Relaxed crystal structures

La2TiN3 (Cmcm), relaxed in r2SCAN:
{"group": "Cmcm", "cell": {"a": 9.706, "b": 6.618, "c": 5.718}, "sites": [["La", "8g", 0.1685, 0.1574, 0.25], ["Ti", "4c", 0, 0.5928, 0.25], ["N", "4c", 0, 0.8722, 0.25], ["N", "8e", 0.3509, 0, 0]]}
